Relaxed surfaces of GdNi7O12 (Im-3)

Miller indices refer to the conventional cell with roughly a = 7.2 Å. A slab's termination, or an adsorbate's site, needn't be the most stable one. Unless it was free, the lattice is the bulk crystal's, which may come from another functional.

A (110) slab with Cl added as an adsorbate (ClGd4Ni28O48, net moment 15.2 μB), relaxed in RPBE with the first 42 atoms held:
81
Lattice="6.3111 0 0 -2.1037 11.9003 0 0 0 25.686" pbc="T T F"
O 5.378 3.29 6
O 0.242 2.815 6.182
O 4.153 10.109 7.144
O 4.615 0.494 7.159
O 2.143 4.21 7.172
O 0.434 6.477 7.155
O 2.302 1.586 7.345
O 4.385 7.549 7.35
Ni 1.975 5.846 7.931
Ni 4.045 11.774 7.918
Ni 1.058 2.937 8.005
Ni 3.123 0.017 8.081
Gd 4.068 2.88 8.109
Ni 5.247 5.975 8.074
Gd -0.156 8.819 8.141
Ni 3.175 8.874 8.065
O 1.901 10.258 8.645
O -0.162 4.342 8.679
O 1.936 7.596 8.737
O -0.615 11.187 8.737
O -0.165 1.612 8.77
O 3.618 5.276 8.776
O 2.15 3.065 9.642
O 3.639 1.014 9.704
O -0.563 6.997 9.689
O 4.287 9.039 9.693
O 4.783 3.382 10.501
O 0.575 9.332 10.501
Ni 2.104 1.488 10.605
Ni 5.259 1.488 10.605
Ni 0 4.463 10.605
Ni 3.156 4.463 10.605
Ni 1.052 7.438 10.605
Ni 4.207 7.438 10.605
Ni -1.052 10.413 10.605
Ni 2.104 10.413 10.605
O 1.528 5.543 10.709
O 3.632 11.494 10.709
O 0.575 1.938 11.593
O 4.123 5.846 11.593
O 2.679 7.888 11.593
O -0.085 11.797 11.593
O 4.315 1.337 12.312
O 2.679 3.613 12.315
O 0.21 7.286 12.407
O -1.427 9.625 12.369
O 0.128 4.559 12.479
O 2.195 10.489 12.486
Gd 6.266 0.047 13.093
Ni 4.232 3 13.144
Gd 2.162 5.895 13.142
Ni 3.239 8.885 13.139
Ni 3.112 0.083 13.209
Ni 1.031 2.987 13.206
Ni -1.027 5.948 13.153
Ni 0.066 8.939 13.242
O 1.841 1.385 13.95
O 4.062 7.261 13.896
O 5.704 2.332 14.039
O 4.149 4.625 14.021
O 1.573 8.461 14.264
O 0.049 10.486 14.361
O 3.648 10.029 14.646
O 1.53 4.145 14.777
O 4.064 0.2 15.029
O -0.038 6.126 15.024
Ni 1.856 10.245 14.993
Ni 1.837 1.539 15.839
Ni 5.247 1.504 15.795
Ni -0.013 4.393 15.795
Ni 3.152 4.376 15.803
Ni 4.412 6.794 15.772
Ni -1.21 10.167 15.83
O 0.484 0.263 16.026
O 2.574 6.355 16.045
Ni 0.965 7.461 15.97
O 3.362 2.552 16.124
O -0.763 8.305 16.231
O 0.155 2.709 16.536
O 4.724 4.978 16.63
Cl 1.847 9.209 17.182
